Relaxed surfaces of CaCu3Al2 (P6/mmm)

Miller indices refer to the conventional cell with roughly a = 9.2 Å, c = 4.1 Å. A slab's termination, or an adsorbate's site, needn't be the most stable one. Unless it was free, the lattice is the bulk crystal's, which may come from another functional.

A (30-31) slab with H added as an adsorbate (48 Al, 24 Ca, 72 Cu and 1 H atoms), relaxed in r2SCAN with the first 84 atoms held:
145
Lattice="9.0769 0 0 0 28.9877 0 0 0 23.8257" pbc="T T F"
Ca 0 1.724 6.192
Cu 4.538 1.728 6.705
Cu 4.538 11.339 6.738
Cu 0 25.769 6.746
Ca 4.538 8.356 7.127
Ca 0 13.257 7.123
Ca 4.538 27.588 7.136
Ca 0 22.81 7.167
Al 2.84 3.427 7.299
Al 6.237 3.427 7.299
Cu 2.592 5.917 7.311
Cu 6.485 5.917 7.311
Al 3.034 13.157 7.349
Al 6.043 13.157 7.349
Al 1.475 27.616 7.331
Al 7.602 27.616 7.331
Cu 2.304 10.68 7.416
Cu 6.773 10.68 7.416
Al 1.474 17.915 7.411
Al 7.603 17.915 7.411
Cu 1.942 20.383 7.404
Cu 7.135 20.383 7.404
Cu 2.433 0.882 7.466
Cu 6.644 0.882 7.466
Al 1.398 8.134 7.481
Al 7.679 8.134 7.481
Cu 2.169 15.476 7.489
Cu 6.908 15.476 7.489
Al 3.149 22.563 7.546
Al 5.928 22.563 7.546
Cu 2.232 25.156 7.488
Cu 6.844 25.156 7.488
Ca 4.538 19.368 7.729
Ca 0 5.194 8.111
Cu 0 10.095 8.147
Cu 4.538 24.51 8.252
Cu 4.538 5.031 8.53
Cu 0 0.158 8.623
Cu 4.538 14.704 8.581
Cu 0 19.559 8.659
Al 1.403 2.078 9.375
Al 7.674 2.078 9.375
Cu 2.498 9.318 9.437
Cu 6.579 9.318 9.437
Al 3.128 16.605 9.381
Al 5.949 16.605 9.381
Al 2.891 6.838 9.536
Al 6.186 6.838 9.536
Cu 2.07 23.782 9.504
Cu 7.007 23.782 9.504
Ca 4.538 1.995 9.593
Cu 2.389 4.358 9.638
Cu 6.688 4.358 9.638
Al 1.405 11.634 9.568
Al 7.672 11.634 9.568
Ca 4.538 11.712 9.597
Cu 2.22 14.117 9.608
Cu 6.856 14.117 9.608
Ca 0 16.416 9.638
Al 1.618 21.34 9.607
Al 7.459 21.34 9.607
Ca 0 26.136 9.612
Cu 2.291 28.582 9.62
Cu 6.786 28.582 9.62
Cu 2.218 18.895 9.659
Cu 6.859 18.895 9.659
Al 3.146 26.086 9.665
Al 5.93 26.086 9.665
Cu 4.538 8.503 10.615
Ca 0 8.618 10.643
Cu 0 13.366 10.636
Cu 4.538 27.912 10.589
Cu 0 3.633 10.736
Cu 4.538 18.178 10.689
Ca 4.538 22.927 10.682
Cu 0 23.042 10.71
Al 1.392 5.459 11.66
Al 7.685 5.459 11.66
Cu 2.321 12.649 11.667
Cu 6.756 12.649 11.667
Cu 2.149 27.186 11.687
Cu 6.928 27.186 11.687
Al 3.133 19.91 11.757
Al 5.943 19.91 11.757
Ca 0.001 0.564 11.729
Cu 2.246 2.962 11.7
Cu 6.832 2.962 11.701
Ca 4.538 5.413 11.707
Al 2.904 10.215 11.714
Al 6.175 10.22 11.745
Ca 4.546 15.113 11.687
Cu 2.32 17.423 11.719
Cu 6.76 17.42 11.713
Ca 0.002 19.836 11.731
Cu 2.463 7.766 11.819
Cu 6.615 7.77 11.814
Al 1.663 24.709 11.789
Al 7.417 24.709 11.789
Al 3.132 0.484 11.945
Al 5.945 0.484 11.946
Al 1.416 14.94 11.944
Cu 2.046 22.227 11.884
Cu 7.032 22.228 11.884
Al 7.68 14.929 11.956
Cu 4.538 2.409 12.692
Cu 4.534 11.98 12.66
Cu 0.005 16.842 12.748
Cu 0 26.51 12.791
Cu 0.001 7.038 13.073
Cu 4.535 21.459 13.173
Ca 4.537 26.352 13.214
Ca 9.067 12.163 13.58
Cu 2.306 6.391 13.838
Cu 6.767 6.4 13.835
Al 1.39 8.984 13.777
Al 7.68 8.973 13.787
Cu 2.367 16.069 13.84
Cu 6.715 16.073 13.839
Al 3.13 23.412 13.845
Al 5.945 23.411 13.843
Cu 2.099 1.682 13.855
Cu 6.977 1.684 13.854
Cu 2.601 11.154 13.937
Al 3.065 13.62 13.92
Al 5.982 13.655 13.909
Cu 2.228 20.867 13.908
Cu 6.843 20.869 13.906
Al 3.059 3.934 13.989
Al 6.016 3.937 13.988
Cu 6.477 11.165 13.977
Al 1.505 18.389 13.988
Al 7.569 18.389 13.975
Cu 1.948 25.629 14.02
Cu 7.128 25.63 14.018
Al 1.692 28.115 14.025
Al 7.386 28.116 14.025
Ca 4.533 8.729 14.143
Ca -0.001 3.976 14.206
Ca 4.536 18.289 14.201
Ca 0.001 23.195 14.195
Cu 0 0.832 14.622
Cu 4.537 5.777 14.582
Cu 9.073 20.208 14.599
H 6.957 12.486 14.888
Ca 4.538 0.843 15.116

A (30-31) slab with H added as an adsorbate (48 Al, 24 Ca, 72 Cu and 1 H atoms), relaxed in r2SCAN with the first 84 atoms held:
145
Lattice="9.0769 0 0 0 28.9877 0 0 0 23.8257" pbc="T T F"
Ca 0 1.724 6.192
Cu 4.538 1.728 6.705
Cu 4.538 11.339 6.738
Cu 0 25.769 6.746
Ca 4.538 8.356 7.127
Ca 0 13.257 7.123
Ca 4.538 27.588 7.136
Ca 0 22.81 7.167
Al 2.84 3.427 7.299
Al 6.237 3.427 7.299
Cu 2.592 5.917 7.311
Cu 6.485 5.917 7.311
Al 3.034 13.157 7.349
Al 6.043 13.157 7.349
Al 1.475 27.616 7.331
Al 7.602 27.616 7.331
Cu 2.304 10.68 7.416
Cu 6.773 10.68 7.416
Al 1.474 17.915 7.411
Al 7.603 17.915 7.411
Cu 1.942 20.383 7.404
Cu 7.135 20.383 7.404
Cu 2.433 0.882 7.466
Cu 6.644 0.882 7.466
Al 1.398 8.134 7.481
Al 7.679 8.134 7.481
Cu 2.169 15.476 7.489
Cu 6.908 15.476 7.489
Al 3.149 22.563 7.546
Al 5.928 22.563 7.546
Cu 2.232 25.156 7.488
Cu 6.844 25.156 7.488
Ca 4.538 19.368 7.729
Ca 0 5.194 8.111
Cu 0 10.095 8.147
Cu 4.538 24.51 8.252
Cu 4.538 5.031 8.53
Cu 0 0.158 8.623
Cu 4.538 14.704 8.581
Cu 0 19.559 8.659
Al 1.403 2.078 9.375
Al 7.674 2.078 9.375
Cu 2.498 9.318 9.437
Cu 6.579 9.318 9.437
Al 3.128 16.605 9.381
Al 5.949 16.605 9.381
Al 2.891 6.838 9.536
Al 6.186 6.838 9.536
Cu 2.07 23.782 9.504
Cu 7.007 23.782 9.504
Ca 4.538 1.995 9.593
Cu 2.389 4.358 9.638
Cu 6.688 4.358 9.638
Al 1.405 11.634 9.568
Al 7.672 11.634 9.568
Ca 4.538 11.712 9.597
Cu 2.22 14.117 9.608
Cu 6.856 14.117 9.608
Ca 0 16.416 9.638
Al 1.618 21.34 9.607
Al 7.459 21.34 9.607
Ca 0 26.136 9.612
Cu 2.291 28.582 9.62
Cu 6.786 28.582 9.62
Cu 2.218 18.895 9.659
Cu 6.859 18.895 9.659
Al 3.146 26.086 9.665
Al 5.93 26.086 9.665
Cu 4.538 8.503 10.615
Ca 0 8.618 10.643
Cu 0 13.366 10.636
Cu 4.538 27.912 10.589
Cu 0 3.633 10.736
Cu 4.538 18.178 10.689
Ca 4.538 22.927 10.682
Cu 0 23.042 10.71
Al 1.392 5.459 11.66
Al 7.685 5.459 11.66
Cu 2.321 12.649 11.667
Cu 6.756 12.649 11.667
Cu 2.149 27.186 11.687
Cu 6.928 27.186 11.687
Al 3.133 19.91 11.757
Al 5.943 19.91 11.757
Ca -0.001 0.565 11.729
Cu 2.247 2.963 11.699
Cu 6.83 2.964 11.701
Ca 4.539 5.414 11.71
Al 2.901 10.209 11.714
Al 6.177 10.213 11.715
Ca 4.539 15.118 11.674
Cu 2.317 17.412 11.695
Cu 6.771 17.435 11.728
Ca 9.068 19.803 11.695
Cu 2.461 7.764 11.819
Cu 6.614 7.766 11.819
Al 1.655 24.707 11.784
Al 7.43 24.708 11.79
Al 3.131 0.485 11.945
Al 5.946 0.486 11.945
Al 1.416 14.933 11.937
Al 7.655 14.938 11.932
Cu 2.055 22.229 11.87
Cu 7.046 22.223 11.895
Cu 4.538 2.412 12.693
Cu 4.54 11.988 12.67
Cu 9.075 16.823 12.722
Cu 0.002 26.516 12.789
Cu 0 7.043 13.073
Cu 4.538 21.457 13.179
Ca 4.55 26.375 13.222
Ca 0.001 12.177 13.589
Cu 2.306 6.393 13.838
Cu 6.769 6.394 13.838
Al 1.397 8.984 13.78
Al 7.681 8.984 13.783
Cu 2.374 16.066 13.822
Cu 6.76 16.09 13.843
Al 5.958 23.414 13.841
Al 3.18 23.458 13.79
Cu 2.102 1.686 13.855
Cu 6.976 1.685 13.857
Cu 2.599 11.163 13.924
Cu 6.479 11.166 13.926
Al 3.059 13.634 13.911
Al 6.027 13.648 13.911
Al 1.513 18.378 13.925
Cu 6.846 20.859 13.903
Al 3.058 3.939 13.993
Al 6.014 3.937 13.995
Al 7.624 18.417 14.009
Cu 2.247 20.895 13.955
Cu 1.96 25.64 14.005
Cu 7.136 25.635 14.016
Al 1.692 28.12 14.023
Al 7.388 28.121 14.026
Ca 4.539 8.746 14.149
Ca 9.074 3.978 14.209
Ca 4.565 18.25 14.177
Ca 0.017 23.206 14.204
Cu 0.002 0.837 14.622
Cu 4.537 5.785 14.58
Cu 0.022 20.235 14.649
Ca 4.538 0.861 15.124
H 1.132 21.369 15.133

A (30-31) slab with N added as an adsorbate (48 Al, 24 Ca, 72 Cu and 1 N atoms), relaxed in r2SCAN with the first 84 atoms held:
145
Lattice="9.0769 0 0 0 28.9877 0 0 0 23.8257" pbc="T T F"
Ca 0 1.724 6.192
Cu 4.538 1.728 6.705
Cu 4.538 11.339 6.738
Cu 0 25.769 6.746
Ca 4.538 8.356 7.127
Ca 0 13.257 7.123
Ca 4.538 27.588 7.136
Ca 0 22.81 7.167
Al 2.84 3.427 7.299
Al 6.237 3.427 7.299
Cu 2.592 5.917 7.311
Cu 6.485 5.917 7.311
Al 3.034 13.157 7.349
Al 6.043 13.157 7.349
Al 1.475 27.616 7.331
Al 7.602 27.616 7.331
Cu 2.304 10.68 7.416
Cu 6.773 10.68 7.416
Al 1.474 17.915 7.411
Al 7.603 17.915 7.411
Cu 1.942 20.383 7.404
Cu 7.135 20.383 7.404
Cu 2.433 0.882 7.466
Cu 6.644 0.882 7.466
Al 1.398 8.134 7.481
Al 7.679 8.134 7.481
Cu 2.169 15.476 7.489
Cu 6.908 15.476 7.489
Al 3.149 22.563 7.546
Al 5.928 22.563 7.546
Cu 2.232 25.156 7.488
Cu 6.844 25.156 7.488
Ca 4.538 19.368 7.729
Ca 0 5.194 8.111
Cu 0 10.095 8.147
Cu 4.538 24.51 8.252
Cu 4.538 5.031 8.53
Cu 0 0.158 8.623
Cu 4.538 14.704 8.581
Cu 0 19.559 8.659
Al 1.403 2.078 9.375
Al 7.674 2.078 9.375
Cu 2.498 9.318 9.437
Cu 6.579 9.318 9.437
Al 3.128 16.605 9.381
Al 5.949 16.605 9.381
Al 2.891 6.838 9.536
Al 6.186 6.838 9.536
Cu 2.07 23.782 9.504
Cu 7.007 23.782 9.504
Ca 4.538 1.995 9.593
Cu 2.389 4.358 9.638
Cu 6.688 4.358 9.638
Al 1.405 11.634 9.568
Al 7.672 11.634 9.568
Ca 4.538 11.712 9.597
Cu 2.22 14.117 9.608
Cu 6.856 14.117 9.608
Ca 0 16.416 9.638
Al 1.618 21.34 9.607
Al 7.459 21.34 9.607
Ca 0 26.136 9.612
Cu 2.291 28.582 9.62
Cu 6.786 28.582 9.62
Cu 2.218 18.895 9.659
Cu 6.859 18.895 9.659
Al 3.146 26.086 9.665
Al 5.93 26.086 9.665
Cu 4.538 8.503 10.615
Ca 0 8.618 10.643
Cu 0 13.366 10.636
Cu 4.538 27.912 10.589
Cu 0 3.633 10.736
Cu 4.538 18.178 10.689
Ca 4.538 22.927 10.682
Cu 0 23.042 10.71
Al 1.392 5.459 11.66
Al 7.685 5.459 11.66
Cu 2.321 12.649 11.667
Cu 6.756 12.649 11.667
Cu 2.149 27.186 11.687
Cu 6.928 27.186 11.687
Al 3.133 19.91 11.757
Al 5.943 19.91 11.757
Ca 9.053 0.588 11.737
Cu 6.815 2.947 11.723
Cu 2.258 2.992 11.687
Ca 4.538 5.392 11.707
Al 2.904 10.208 11.713
Al 6.176 10.209 11.714
Ca 4.538 15.128 11.68
Cu 2.317 17.426 11.715
Cu 6.763 17.426 11.717
Ca 0.002 19.832 11.731
Cu 2.467 7.76 11.82
Cu 6.612 7.761 11.82
Al 1.646 24.707 11.84
Al 7.427 24.704 11.789
Al 3.088 0.532 11.877
Al 1.414 14.944 11.941
Al 7.664 14.944 11.94
Cu 2.044 22.223 11.869
Cu 7.035 22.222 11.885
Al 5.919 0.463 11.962
Cu 4.538 11.987 12.668
Cu 0.002 16.846 12.74
Cu 4.517 2.339 12.815
Cu 0.013 26.485 12.788
Cu 9.073 7.044 13.076
Cu 4.555 21.441 13.169
Ca 4.612 26.3 13.223
Ca 9.076 12.178 13.583
Cu 2.056 1.736 13.805
Cu 2.299 6.401 13.842
Cu 6.769 6.391 13.838
Al 1.394 8.986 13.78
Al 7.678 8.983 13.784
Cu 2.374 16.074 13.835
Cu 6.708 16.074 13.833
Al 3.137 23.367 13.83
Cu 6.873 1.643 13.893
Cu 2.595 11.164 13.92
Cu 6.479 11.163 13.923
Al 3.059 13.635 13.912
Al 6.019 13.634 13.91
Cu 2.236 20.872 13.908
Cu 6.856 20.861 13.911
Al 5.973 23.383 13.864
Al 3.054 3.949 14.007
Al 6.005 3.934 13.998
Al 1.511 18.391 13.981
Al 7.578 18.387 13.987
Cu 7.18 25.596 14.049
Al 7.447 28.088 14.028
Al 1.565 28.171 13.973
Ca 4.537 8.744 14.149
Cu 2.111 25.671 14.067
Ca 9.057 4.016 14.224
Ca 4.543 18.286 14.203
Ca 0.026 23.209 14.204
Cu 9.028 0.918 14.615
Cu 4.535 5.792 14.572
Cu 0.008 20.211 14.6
N 3.063 27.329 14.594
Ca 4.256 0.167 15.11

A (30-31) slab with N added as an adsorbate (48 Al, 24 Ca, 72 Cu and 1 N atoms), relaxed in r2SCAN with the first 84 atoms held:
145
Lattice="9.0769 0 0 0 28.9877 0 0 0 23.8257" pbc="T T F"
Ca 0 1.724 6.192
Cu 4.538 1.728 6.705
Cu 4.538 11.339 6.738
Cu 0 25.769 6.746
Ca 4.538 8.356 7.127
Ca 0 13.257 7.123
Ca 4.538 27.588 7.136
Ca 0 22.81 7.167
Al 2.84 3.427 7.299
Al 6.237 3.427 7.299
Cu 2.592 5.917 7.311
Cu 6.485 5.917 7.311
Al 3.034 13.157 7.349
Al 6.043 13.157 7.349
Al 1.475 27.616 7.331
Al 7.602 27.616 7.331
Cu 2.304 10.68 7.416
Cu 6.773 10.68 7.416
Al 1.474 17.915 7.411
Al 7.603 17.915 7.411
Cu 1.942 20.383 7.404
Cu 7.135 20.383 7.404
Cu 2.433 0.882 7.466
Cu 6.644 0.882 7.466
Al 1.398 8.134 7.481
Al 7.679 8.134 7.481
Cu 2.169 15.476 7.489
Cu 6.908 15.476 7.489
Al 3.149 22.563 7.546
Al 5.928 22.563 7.546
Cu 2.232 25.156 7.488
Cu 6.844 25.156 7.488
Ca 4.538 19.368 7.729
Ca 0 5.194 8.111
Cu 0 10.095 8.147
Cu 4.538 24.51 8.252
Cu 4.538 5.031 8.53
Cu 0 0.158 8.623
Cu 4.538 14.704 8.581
Cu 0 19.559 8.659
Al 1.403 2.078 9.375
Al 7.674 2.078 9.375
Cu 2.498 9.318 9.437
Cu 6.579 9.318 9.437
Al 3.128 16.605 9.381
Al 5.949 16.605 9.381
Al 2.891 6.838 9.536
Al 6.186 6.838 9.536
Cu 2.07 23.782 9.504
Cu 7.007 23.782 9.504
Ca 4.538 1.995 9.593
Cu 2.389 4.358 9.638
Cu 6.688 4.358 9.638
Al 1.405 11.634 9.568
Al 7.672 11.634 9.568
Ca 4.538 11.712 9.597
Cu 2.22 14.117 9.608
Cu 6.856 14.117 9.608
Ca 0 16.416 9.638
Al 1.618 21.34 9.607
Al 7.459 21.34 9.607
Ca 0 26.136 9.612
Cu 2.291 28.582 9.62
Cu 6.786 28.582 9.62
Cu 2.218 18.895 9.659
Cu 6.859 18.895 9.659
Al 3.146 26.086 9.665
Al 5.93 26.086 9.665
Cu 4.538 8.503 10.615
Ca 0 8.618 10.643
Cu 0 13.366 10.636
Cu 4.538 27.912 10.589
Cu 0 3.633 10.736
Cu 4.538 18.178 10.689
Ca 4.538 22.927 10.682
Cu 0 23.042 10.71
Al 1.392 5.459 11.66
Al 7.685 5.459 11.66
Cu 2.321 12.649 11.667
Cu 6.756 12.649 11.667
Cu 2.149 27.186 11.687
Cu 6.928 27.186 11.687
Al 3.133 19.91 11.757
Al 5.943 19.91 11.757
Ca 4.538 14.951 11.528
Ca 0 0.555 11.729
Cu 2.247 2.963 11.7
Cu 6.83 2.963 11.7
Ca 4.538 5.413 11.71
Al 2.817 10.197 11.705
Al 6.259 10.197 11.705
Cu 2.349 17.356 11.683
Cu 6.728 17.356 11.683
Ca 0 19.814 11.749
Cu 2.449 7.756 11.818
Cu 6.628 7.756 11.818
Al 1.64 24.706 11.797
Al 7.437 24.706 11.797
Al 3.131 0.484 11.944
Al 5.946 0.484 11.944
Cu 2.048 22.231 11.878
Cu 7.029 22.231 11.878
Al 1.418 14.984 12.043
Al 7.659 14.984 12.043
Cu 4.538 11.815 12.62
Cu 0 16.938 12.649
Cu 4.538 2.407 12.692
Cu 0 26.514 12.793
Cu 0 7.039 13.079
Cu 4.538 21.496 13.153
Ca 4.538 26.339 13.215
Ca 0 12.148 13.554
Cu 2.309 6.391 13.841
Cu 6.768 6.391 13.841
Al 1.394 8.976 13.805
Al 7.683 8.976 13.805
Cu 3.218 16.295 13.84
Cu 5.859 16.295 13.84
Cu 2.1 1.678 13.856
Cu 6.977 1.678 13.856
Al 3.13 13.567 13.888
Al 5.947 13.567 13.888
Al 1.679 18.276 13.885
Al 7.398 18.276 13.885
Cu 2.197 20.848 13.892
Cu 6.88 20.848 13.892
Al 3.123 23.404 13.86
Al 5.954 23.404 13.86
Al 3.062 3.93 13.993
Al 6.014 3.93 13.993
Cu 2.64 11.132 13.957
Cu 6.437 11.132 13.957
N 4.538 14.807 14.005
Cu 1.934 25.614 14.03
Cu 7.143 25.614 14.03
Al 1.694 28.109 14.026
Al 7.383 28.109 14.026
Ca 4.538 8.729 14.111
Ca 0 3.972 14.199
Ca 0 23.091 14.203
Cu 0 0.826 14.619
Cu 4.538 5.774 14.59
Cu 0 19.967 14.569
Ca 4.538 18.976 14.681
Ca 4.538 0.839 15.117

A (30-31) slab (48 Al, 24 Ca and 72 Cu atoms), relaxed in r2SCAN with the first 84 atoms held:
144
Lattice="9.0769 0 0 0 28.9877 0 0 0 23.8257" pbc="T T F"
Ca 0 1.724 6.192
Cu 4.538 1.728 6.705
Cu 4.538 11.339 6.738
Cu 0 25.769 6.746
Ca 4.538 8.356 7.127
Ca 0 13.257 7.123
Ca 4.538 27.588 7.136
Ca 0 22.81 7.167
Al 2.84 3.427 7.299
Al 6.237 3.427 7.299
Cu 2.592 5.917 7.311
Cu 6.485 5.917 7.311
Al 3.034 13.157 7.349
Al 6.043 13.157 7.349
Al 1.475 27.616 7.331
Al 7.602 27.616 7.331
Cu 2.304 10.68 7.416
Cu 6.773 10.68 7.416
Al 1.474 17.915 7.411
Al 7.603 17.915 7.411
Cu 1.942 20.383 7.404
Cu 7.135 20.383 7.404
Cu 2.433 0.882 7.466
Cu 6.644 0.882 7.466
Al 1.398 8.134 7.481
Al 7.679 8.134 7.481
Cu 2.169 15.476 7.489
Cu 6.908 15.476 7.489
Al 3.149 22.563 7.546
Al 5.928 22.563 7.546
Cu 2.232 25.156 7.488
Cu 6.844 25.156 7.488
Ca 4.538 19.368 7.729
Ca 0 5.194 8.111
Cu 0 10.095 8.147
Cu 4.538 24.51 8.252
Cu 4.538 5.031 8.53
Cu 0 0.158 8.623
Cu 4.538 14.704 8.581
Cu 0 19.559 8.659
Al 1.403 2.078 9.375
Al 7.674 2.078 9.375
Cu 2.498 9.318 9.437
Cu 6.579 9.318 9.437
Al 3.128 16.605 9.381
Al 5.949 16.605 9.381
Al 2.891 6.838 9.536
Al 6.186 6.838 9.536
Cu 2.07 23.782 9.504
Cu 7.007 23.782 9.504
Ca 4.538 1.995 9.593
Cu 2.389 4.358 9.638
Cu 6.688 4.358 9.638
Al 1.405 11.634 9.568
Al 7.672 11.634 9.568
Ca 4.538 11.712 9.597
Cu 2.22 14.117 9.608
Cu 6.856 14.117 9.608
Ca 0 16.416 9.638
Al 1.618 21.34 9.607
Al 7.459 21.34 9.607
Ca 0 26.136 9.612
Cu 2.291 28.582 9.62
Cu 6.786 28.582 9.62
Cu 2.218 18.895 9.659
Cu 6.859 18.895 9.659
Al 3.146 26.086 9.665
Al 5.93 26.086 9.665
Cu 4.538 8.503 10.615
Ca 0 8.618 10.643
Cu 0 13.366 10.636
Cu 4.538 27.912 10.589
Cu 0 3.633 10.736
Cu 4.538 18.178 10.689
Ca 4.538 22.927 10.682
Cu 0 23.042 10.71
Al 1.392 5.459 11.66
Al 7.685 5.459 11.66
Cu 2.321 12.649 11.667
Cu 6.756 12.649 11.667
Cu 2.149 27.186 11.687
Cu 6.928 27.186 11.687
Al 3.133 19.91 11.757
Al 5.943 19.91 11.757
Ca 0 0.564 11.729
Cu 2.247 2.963 11.7
Cu 6.83 2.963 11.7
Ca 4.538 5.413 11.711
Al 2.902 10.209 11.713
Al 6.175 10.209 11.713
Ca 4.538 15.129 11.682
Cu 2.317 17.427 11.717
Cu 6.76 17.427 11.717
Ca 0 19.832 11.73
Cu 2.463 7.763 11.819
Cu 6.614 7.763 11.819
Al 1.661 24.709 11.789
Al 7.416 24.709 11.789
Al 3.131 0.485 11.944
Al 5.946 0.485 11.944
Al 1.415 14.945 11.941
Al 7.661 14.945 11.941
Cu 2.046 22.228 11.882
Cu 7.031 22.228 11.882
Cu 4.538 2.41 12.693
Cu 4.538 11.986 12.669
Cu 0 16.847 12.739
Cu 0 26.511 12.791
Cu 0 7.042 13.074
Cu 4.538 21.46 13.171
Ca 4.538 26.354 13.217
Ca 0 12.177 13.585
Cu 2.307 6.391 13.839
Cu 6.77 6.391 13.839
Al 1.397 8.982 13.782
Al 7.679 8.982 13.782
Cu 2.372 16.075 13.836
Cu 6.705 16.075 13.836
Al 3.13 23.413 13.844
Al 5.946 23.413 13.844
Cu 2.101 1.683 13.855
Cu 6.976 1.683 13.855
Cu 2.595 11.162 13.923
Cu 6.481 11.162 13.923
Al 3.056 13.634 13.91
Al 6.021 13.634 13.91
Cu 2.231 20.87 13.906
Cu 6.846 20.87 13.906
Al 3.062 3.934 13.996
Al 6.015 3.934 13.996
Al 1.507 18.39 13.983
Al 7.57 18.39 13.983
Cu 1.949 25.63 14.019
Cu 7.128 25.63 14.019
Al 1.694 28.116 14.023
Al 7.383 28.116 14.023
Ca 0 3.977 14.207
Ca 4.538 8.743 14.151
Ca 4.538 18.292 14.206
Ca 0 23.198 14.198
Cu 0 0.832 14.619
Cu 4.538 5.783 14.582
Cu 0 20.21 14.596
Ca 4.538 0.848 15.119
